Relaxed structures: amorphous Si54Zn29Ge17 oxide

A learned potential made each cell by melting and quenching, and DFT then relaxed it at 0 K.

A cell of the glass, with its volume free (Ge6O63Si20Zn11), relaxed in r2SCAN+rVV10:
100
Lattice="11.3878 0 0 0 11.3878 0 0 0 11.3878" pbc="T T T"
O 9.006 2.197 0.105
O 9.29 10.584 0.471
O 3.027 1.577 0.706
Si 3.024 5.375 0.705
O 4.571 5.913 0.683
O 4.911 11.238 0.725
O 5.832 2.452 0.814
O 1.866 6.45 0.954
Zn 2.987 10.603 0.963
O 11.214 1.292 1.209
Si 4.689 1.384 1.214
Si 0.307 6.784 1.186
Zn 5.743 4.463 1.296
O 0.163 8.397 1.286
Zn 7.801 2.351 1.544
Ge 9.994 0.074 1.766
O 2.974 4.159 1.779
Ge 2.725 2.513 2.24
O 7.495 4.171 2.229
O 2.214 9.696 2.435
O 11.199 6.084 2.556
Si 0.634 9.276 2.573
O 8.742 0.949 2.676
O 4.235 1.728 2.791
O 10.996 10.482 2.848
O 1.408 2.47 3.313
O 3.312 6.537 3.254
O 5.265 4.67 3.376
O 0.692 8.189 3.84
Ge 6.921 4.174 3.914
Zn 2.883 8.251 3.852
Si 11.068 6.851 3.98
O 9.586 7.545 4
Si 4.154 5.589 4.197
Zn 8.864 1.867 4.331
Si 0.704 2.134 4.72
O 10.55 2.618 4.707
O 7.217 2.663 4.657
O 3.306 4.473 5.023
O 1.036 0.611 5.128
O 7.399 5.427 5.059
O 7.209 7.996 5.105
O 11.366 5.904 5.202
Si 8.804 8.234 5.215
O 4.984 6.489 5.255
O 9.026 9.846 5.258
O 3.21 8.908 5.536
Si 6.511 6.652 5.692
Zn 10.81 4.318 5.897
O 1.218 3.124 5.958
Ge 2.816 3.691 6.464
O 0.867 9.708 6.518
O 9.402 7.622 6.612
Si 0.644 11.297 6.555
O 10.447 0.308 6.739
Si 2.241 8.82 6.768
Ge 9.066 10.661 6.79
O 7.747 0.377 6.894
O 3.67 2.239 6.903
O 1.737 7.3 7.185
O 6.498 6.775 7.295
O 10.296 3.516 7.538
O 1.309 0.649 7.796
O 6.047 2.011 7.779
O 2.673 4.661 7.911
O 7.846 4.732 7.938
O 2.941 9.454 8.116
Si 7.311 1.179 8.238
Si 9.489 8.068 8.18
O 9.05 9.65 8.219
Si 4.534 1.967 8.268
Zn 0.123 2.155 8.352
Si 8.987 3.744 8.48
Si 7.25 6.125 8.576
O 8.431 2.243 8.707
Ge 1.017 7.01 8.75
O 10.963 7.992 8.813
O 8.471 7.136 9.001
O 4.198 0.591 9.057
O 0.477 5.396 9.197
O 4.321 3.202 9.309
O 1.779 2.616 9.397
Si 2.822 3.838 9.353
O 7.128 0.187 9.527
Zn 2.233 0.656 9.507
Si 2.984 9.103 9.689
O 9.467 4.467 9.846
O 6.291 5.933 9.826
O 2.176 7.693 9.908
O 10.772 1.301 9.95
O 4.535 8.919 10.238
Zn 5.396 10.863 10.19
Zn 8.889 0.366 10.44
Si 10.885 4.936 10.441
O 2.361 10.361 10.538
O 2.75 4.843 10.588
Zn 5.113 7.113 10.594
Si 10.63 2.16 11.334
O 11.374 3.632 11.296
O 10.764 6.231 11.383

A cell of the glass, with its volume free (Ge6O63Si20Zn11), relaxed in r2SCAN+rVV10:
100
Lattice="11.2805 0 0 0 11.2805 0 0 0 11.2805" pbc="T T T"
Si 4.029 5.285 0.068
O 0.883 8.297 0.238
O 0.103 1.997 0.417
O 2.882 6.36 0.42
O 9.613 8.227 0.381
Si 8.325 7.261 0.48
O 8.841 5.683 0.587
O 3.48 9.061 0.812
O 7.233 3.646 0.918
O 3.629 0.585 1.07
Ge 2.357 10.579 1.28
O 4.768 4.664 1.356
O 7.369 7.659 1.678
Si 11.053 1.491 1.923
Si 6.037 3.901 1.993
O 9.504 1.124 2.114
O 0.827 0.293 2.26
Ge 3.916 1.727 2.341
O 2.691 2.979 2.303
O 5.527 2.4 2.417
Zn 3.648 8.391 2.853
O 2.311 9.755 2.878
O 0.107 2.713 2.969
O 3.582 6.463 3.233
O 6.528 4.782 3.252
Si 1.547 3.298 3.42
Zn 7.869 8.079 3.363
Zn 8.71 1.861 3.555
O 1.389 4.886 3.558
O 3.656 0.775 3.779
Zn 5.359 6.251 3.829
O 5.471 8.369 3.838
Zn 0.787 10.415 3.833
Si 2.315 6.073 4.187
O 1.594 7.469 4.396
O 8.621 6.75 4.474
O 7.628 9.651 4.622
O 2.006 2.516 4.798
O 8.409 3.094 4.949
Zn 7.541 4.909 4.968
O 10.682 9.747 4.953
Si 2.905 1.218 5.131
Si 6.082 9.22 5.091
O 8.749 0.567 5.208
O 2.871 5.335 5.55
Zn 0.302 8.107 5.532
O 5.123 10.432 5.532
O 1.921 11.217 5.64
O 5.715 5.791 5.671
Ge 9.108 10.094 5.791
Si 9.077 6.938 6.027
O 4.035 1.389 6.272
Ge 8.923 1.978 6.282
O 10.669 6.63 6.293
O 6.3 8.269 6.375
O 8.966 8.477 6.571
O 10.625 2.179 6.676
O 8.217 5.753 6.721
Si 5.555 6.905 6.815
Si 4.753 0.02 6.871
Si 2.49 4.898 7.04
O 1.325 3.806 7.122
O 4.017 7.424 7.074
O 1.712 8.828 7.053
Si 1.968 10.474 7.138
O 9.402 10.933 7.391
O 8.004 2.521 7.662
O 3.492 10.569 7.659
O 6.032 0.203 7.764
Si 11.252 3.23 7.751
O 1.835 6.27 7.766
O 3.751 4.374 7.873
Si 2.658 7.693 7.863
Zn 8.334 4.409 8.049
O 10.255 4.436 8.069
Zn 11.014 6.222 8.13
O 0.881 11.138 8.127
O 6.153 6.436 8.221
Zn 6.402 1.827 8.5
Ge 10.501 10.784 8.736
O 3.155 1.979 8.93
O 0.26 2.535 9.199
Si 3.96 3.339 9.154
O 5.534 3.154 9.379
O 2.841 8.139 9.387
O 10.65 9.223 9.42
Si 6.544 6.241 9.734
O 7.523 4.876 9.803
O 9.896 0.686 9.883
O 10.884 6.685 9.878
Zn 2.356 0.844 10.038
Si 10.492 2.124 10.368
O 7.483 7.384 10.352
O 3.356 4.13 10.458
O 9.315 3.215 10.646
O 5.198 6.086 10.568
Si 10.832 8.098 10.594
O 1.614 10.782 10.984
Ge 2.535 7.961 11.11
Si 8.288 4.333 11.189

A cell of the glass, with its volume free (Ge7O64Si20Zn10), relaxed in r2SCAN+rVV10:
101
Lattice="11.2863 0 0 0 11.2863 0 0 0 11.2863" pbc="T T T"
Zn 6.432 9.475 0.061
O 6.144 5.009 0.177
O 8.272 6.532 0.212
Ge 9.31 1.143 0.273
Si 3.727 10.827 0.27
Ge 0.608 5.441 0.541
O 3.61 9.22 0.518
O 10.113 10.905 0.537
O 5.286 11.185 0.584
O 10.102 8.342 0.688
Zn 6.322 1.415 1.126
Si 9.388 7.039 1.308
O 2.812 0.312 1.384
O 10.562 5.939 1.537
O 1.646 4.521 1.568
O 5.834 8.402 1.648
Si 5.71 4.661 1.712
O 9.315 1.899 1.865
Si 4.228 8.65 1.912
O 6.054 3.085 1.998
O 4.162 4.948 2.084
O 3.327 7.529 2.525
O 7.254 0.428 2.659
O 8.771 7.497 2.722
Si 2.711 4.669 2.765
O 6.695 5.417 2.792
Si 3.218 0.067 2.941
O 4.161 9.976 2.993
Si 8.671 1.061 3.099
Zn 6.792 7.422 3.187
O 4.452 1.096 3.404
O 2.771 3.202 3.527
Zn 7.108 3.687 3.63
O 9.693 11.191 3.605
Zn 9.379 9.101 3.745
Zn 5.931 10.814 3.714
O 2.003 0.181 3.938
Zn 0.234 11.112 3.927
O 2.161 5.635 3.97
O 8.315 2.286 4.199
O 7.481 9.106 4.209
Ge 4.045 2.461 4.431
Zn 3.349 7.16 4.366
O 0.017 9.192 4.483
O 10.342 4.164 4.578
O 5.383 3.637 4.747
O 5.274 7.303 4.729
Zn 0.723 4.921 5.064
Ge 9.411 3.071 5.473
O 5.912 10.664 5.599
Si 7.166 9.685 5.724
Si 0.697 8.617 5.823
O 2.351 8.309 5.868
O 3.729 1.796 5.985
O 0.026 7.149 6.13
O 8.565 10.421 6.127
O 10.026 1.597 6.181
Si 5.74 7.285 6.282
O 8.013 3.695 6.413
Ge 5.231 4.423 6.376
O 3.534 4.839 6.482
O 6.313 5.76 6.588
O 6.874 8.362 6.657
O 1.016 4.203 6.763
O 9.139 6.014 7.026
Ge 8.934 0.556 7.116
O 0.553 9.61 7.117
O 4.427 7.45 7.221
Si 10.319 6.987 7.444
Si 3.13 8.38 7.384
Si 4.219 2.116 7.517
O 5.489 3.161 7.526
Si 2.372 4.265 7.566
O 3.573 9.876 7.71
Ge 8.381 4.682 7.841
O 9.684 8.443 7.757
O 7.599 1.122 7.996
O 2.949 2.863 8.187
Si 10.644 9.671 8.246
O 4.759 0.835 8.258
O 10.03 11.144 8.29
O 9.662 3.754 8.59
O 2.177 7.836 8.558
O 11.209 6.508 8.699
O 2.312 5.273 8.833
Si 4.356 10.693 8.865
O 7.397 5.33 9.159
Si 1.452 6.562 9.263
Zn 7.282 11.221 9.432
O 5.698 10.003 9.456
O 10.931 9.374 9.806
O 3.278 11.07 10.04
Si 9.995 3.562 10.162
O 10.322 2.018 10.468
O 8.223 9.625 10.5
O 0.015 4.397 10.575
Si 7.61 5.224 10.786
O 1.418 6.681 10.885
O 7.657 1.088 11.015
O 8.668 4.007 11.026
Si 9.789 9.555 10.974

A cell of the glass, with its volume free (Ge6O63Si20Zn11), relaxed in r2SCAN+rVV10:
100
Lattice="11.3138 0 0 0 11.3138 0 0 0 11.3138" pbc="T T T"
O 2.501 3.514 0.108
Zn 9.761 10.704 0.146
O 4.93 4.335 0.243
O 1.372 9.063 0.239
O 2.767 0.03 0.277
O 11.261 3.278 0.27
Si 7.153 7.425 0.642
Si 4.293 0.323 0.722
O 2.575 6.744 0.833
O 9.299 1.219 0.891
O 4.491 1.887 0.996
Si 3.813 3.345 0.964
O 7.176 5.928 1.268
Si 1.855 8.021 1.418
O 7.376 8.496 1.841
O 10.017 10.195 1.934
O 4.613 10.8 2.063
O 0.484 7.735 2.239
O 3.458 3.83 2.44
O 2.868 8.855 2.381
O 0.809 0.672 2.607
Zn 10.272 0.972 2.582
Ge 7.176 5.396 2.917
Ge 10.806 9 2.934
O 8.437 4.226 3.11
Si 3.693 9.989 3.142
O 5.747 4.605 3.414
Si 7.904 8.327 3.367
O 9.464 8.058 3.553
Si 4.302 3.993 3.783
O 7.17 6.908 3.914
O 9.734 2.062 4.042
O 2.783 10.985 4.008
Si 1.176 11.295 3.989
O 4.765 9.254 4.116
Si 8.515 3.033 4.249
O 7.373 9.61 4.187
O 0.401 9.834 4.175
O 7.1 2.249 4.351
O 4.513 2.532 4.478
O 3.527 5.094 4.671
Si 5.973 9.941 4.92
O 5.703 0.184 5.181
Si 5.799 1.806 5.192
O 0.774 0.874 5.291
O 8.574 3.918 5.672
Zn 6.853 6.987 6.014
O 11.264 7.769 6.301
O 6.081 9.025 6.303
Ge 10.816 1.142 6.439
Ge 3.846 5.413 6.354
O 8.59 7.361 6.365
O 5.644 5.594 6.494
Zn 1.675 8.233 6.526
O 9.207 0.575 6.65
O 5.801 2.389 6.712
O 2.788 9.682 6.716
O 10.809 2.898 6.83
Zn 6.738 4.042 6.916
Si 9.681 4.024 6.915
Si 10.023 7.098 7.014
O 10.312 5.468 7.082
O 2.846 6.664 7.053
O 3.187 4.051 7.237
Zn 3.763 2.323 7.61
O 0.379 0.444 7.858
Si 6.213 9.509 7.859
O 3.896 0.486 8.028
O 8.512 3.845 8.081
Si 3.342 10.285 8.057
O 6.701 10.994 8.074
Zn 8.5 0.441 8.422
Zn 2.274 5.438 8.515
O 4.713 9.359 8.548
O 9.933 7.633 8.599
O 7.073 8.413 8.684
Zn 5.592 1.008 9.185
Si 0.254 1.078 9.304
O 7.365 1.861 9.395
O 4.525 2.736 9.436
O 6.489 4.44 9.352
Ge 8.696 8.482 9.431
O 2.411 9.991 9.36
Si 7.752 3.41 9.471
O 4.086 5.521 9.485
O 10.059 1.664 9.585
O 1.331 2.24 9.556
O 0.976 4.882 9.676
O 9.004 10.174 9.79
Si 4.951 4.212 9.878
Si 1.173 3.569 10.533
Zn 5.315 9.301 10.47
O 0.383 11.228 10.484
O 8.605 3.749 10.799
Si 1.764 10.393 10.775
O 5.286 11.135 10.838
O 8.363 7.61 10.914
Ge 9.772 2.508 11.174
Zn 4.106 6.408 11.227
O 5.665 7.671 11.296

A cell of the glass, with its volume free (Ge6O63Si20Zn11), relaxed in r2SCAN+rVV10:
100
Lattice="11.1151 0 0 0 11.1151 0 0 0 11.1151" pbc="T T T"
Si 6.099 8.212 0.029
O 5.47 6.731 0.088
O 2.351 2.673 0.18
Ge 7.297 3.818 0.399
O 3.51 5.01 0.635
O 7.245 11.091 0.78
Si 0.518 10.213 0.99
Si 3.215 3.503 1.194
O 10.57 9.002 1.239
O 10.693 4.451 1.287
O 2.025 9.817 1.471
O 6.271 8.688 1.587
O 4.492 10.941 1.56
O 0.027 0.375 1.911
Ge 6.119 10.404 1.917
O 4.505 2.823 2.014
O 7.648 4.076 2.112
O 1.06 6.886 2.192
Si 3.108 10.656 2.336
Zn 9.34 4.94 2.578
Zn 1.021 5.077 2.577
Ge 10.854 7.868 2.56
O 2.393 0.966 2.679
O 2.588 3.92 2.754
O 9.276 6.999 2.945
Si 0.843 1.054 3.159
Si 3.968 3.268 3.521
O 6.493 10.966 3.519
O 0.349 2.517 3.58
O 3.412 9.781 3.652
Zn 6.889 4.469 3.85
O 10.657 4.88 3.99
O 11.025 8.763 4.045
O 9.086 11.041 4.138
O 7.78 8.813 4.167
O 5.015 4.231 4.268
Si 8.405 7.353 4.335
O 0.74 0.19 4.548
Si 7.625 10.386 4.55
O 3.593 2.146 4.61
O 7.356 6.178 4.597
Si 0.049 3.581 4.792
Ge 10.502 10.25 4.784
Ge 3.559 9.694 5.356
O 7.541 3.398 5.456
O 1.408 3.991 5.572
O 5.161 9.051 5.603
O 9.242 7.366 5.751
O 10.123 3.017 5.866
Si 3.815 1.621 6.139
Zn 5.711 3.769 6.135
O 2.471 8.56 6.065
O 7.323 10.677 6.083
O 3.354 0.09 6.205
O 10.188 9.765 6.432
O 5.334 1.925 6.606
Si 8.738 3.519 6.59
O 3.317 5.183 6.808
Zn 7.529 6.284 6.81
Zn 7.082 1.177 6.923
Si 10.068 8.193 6.884
Si 2.213 3.995 6.972
O 0.389 7.46 6.992
O 2.901 2.529 7.126
Si 5.557 8.694 7.137
O 5.862 5.294 7.232
O 8.813 4.953 7.289
O 7.059 8.182 7.366
Si 1.731 8.294 7.485
O 8.465 2.274 7.649
O 4.587 7.495 7.61
Si 4.445 5.906 7.741
O 5.204 10.017 8.043
O 1.309 9.737 8.085
O 1.377 4.223 8.334
O 9.458 8.204 8.376
O 2.304 7.349 8.632
O 0.755 1.123 8.725
Zn 7.971 9.432 8.691
Zn 9.819 1.526 8.862
Zn 1.009 6.044 8.864
Si 1.487 10.868 9.205
O 4.168 5.431 9.259
O 8.233 0.136 9.374
Si 4.676 10.509 9.51
O 3.113 10.963 9.529
Zn 1.348 2.74 9.694
O 5.657 0.655 9.887
Zn 8.968 7.014 9.87
O 10.497 3.008 9.968
O 10.62 6.025 10.008
O 7.492 8.184 10.299
Si 7.186 0.761 10.484
O 5.03 9.247 10.472
O 0.614 10.487 10.532
O 7.688 2.273 10.805
Ge 10.156 4.496 10.752
O 8.415 4.975 10.763
Si 4.722 5.392 10.755
O 5.737 4.131 10.873

A cell of the glass, with its volume free (Ge7O64Si20Zn10), relaxed in r2SCAN+rVV10:
101
Lattice="11.1348 0 0 0 11.1348 0 0 0 11.1348" pbc="T T T"
O 5.511 10.261 0.04
Zn 4.169 4.591 0.104
O 2.91 5.932 0.312
O 5.916 4.022 0.421
O 1 1.63 0.531
O 8.663 3.89 0.516
O 5.816 7.729 0.5
Si 4.756 8.957 0.567
O 0.219 10.309 0.646
Si 6.842 10.988 0.609
O 8.177 10.052 0.678
Si 0.339 8.668 0.873
Si 2.593 1.755 0.951
Si 7.221 4.444 1.175
O 7.543 6.006 1.34
O 9.971 8.204 1.251
O 2.907 3.268 1.47
Zn 10.132 3.016 1.711
Si 6.654 7.236 1.799
Si 8.838 9.192 1.88
O 2.929 0.574 1.995
O 6.445 0.382 2.078
O 1.337 8.648 2.161
O 4.416 9.159 2.19
O 7.625 8.318 2.476
O 0.33 3.906 2.59
Zn 1.568 10.509 2.641
O 9.149 1.701 2.739
O 7.229 3.927 2.742
Ge 2.009 4.139 2.792
O 5.539 6.904 2.941
Zn 4.602 0.145 2.984
O 2.67 5.706 2.989
O 9.494 10.069 3.045
Zn 7.2 1.816 3.182
Si 4.705 8.18 3.524
Ge 9.918 0.47 3.753
O 5.309 1.794 3.801
Zn 1.48 7.526 3.76
O 0.531 0.506 3.865
O 2.701 3.276 4.253
Si 6.901 4.531 4.255
O 3.408 7.78 4.365
O 5.286 4.504 4.502
O 7.624 5.921 4.644
O 5.609 9.072 4.556
O 3.384 10.556 4.559
Ge 4.363 2.956 4.661
Zn 3.188 5.818 4.864
O 0.618 8.99 4.921
O 7.572 3.275 5.037
O 1.142 6.093 5.054
O 9.035 0.608 5.264
O 9.302 7.984 5.321
Zn 1.553 10.67 5.338
Ge 4.451 9.743 5.742
Si 8.64 6.574 5.765
O 9.832 5.479 6.026
Si 10.631 8.673 6.052
O 4.31 2.436 6.328
Si 0.246 5.966 6.371
O 5.303 10.998 6.559
Si 7.725 3.052 6.658
O 3.775 5.629 6.669
Ge 9.659 0.597 6.928
O 9.249 2.62 6.924
O 10.318 10.036 6.859
O 6.816 1.792 7.003
O 0.052 7.464 7.034
Si 5.276 1.36 7.096
O 4.269 8.593 7.07
O 2.203 10.85 7.098
O 7.849 6.829 7.163
O 0.112 1.389 7.331
O 7.079 4.392 7.301
O 0.868 4.808 7.341
Ge 4.264 6.978 7.671
Zn 10.793 3.384 7.866
Si 1.417 0.684 8.057
Zn 2.61 4.782 8.108
Si 7.14 5.77 8.169
O 8.724 0.348 8.407
O 2.223 2.036 8.494
O 4.822 1.465 8.635
O 5.694 6.414 8.554
O 2.864 6.829 8.788
Si 3.612 2.26 9.32
O 8.207 2.81 9.339
O 3.709 3.873 9.399
O 0.876 0.035 9.452
O 8.014 5.413 9.504
O 10.451 4.097 9.628
Si 8.494 1.264 9.714
Si 8.914 4.126 9.979
Ge 2.532 7.268 10.486
O 7.221 0.937 10.627
O 9.852 1.149 10.652
O 0.884 7.843 10.735
Si 0.182 0.484 10.825
O 3.51 1.581 10.782
O 3.457 8.737 10.803
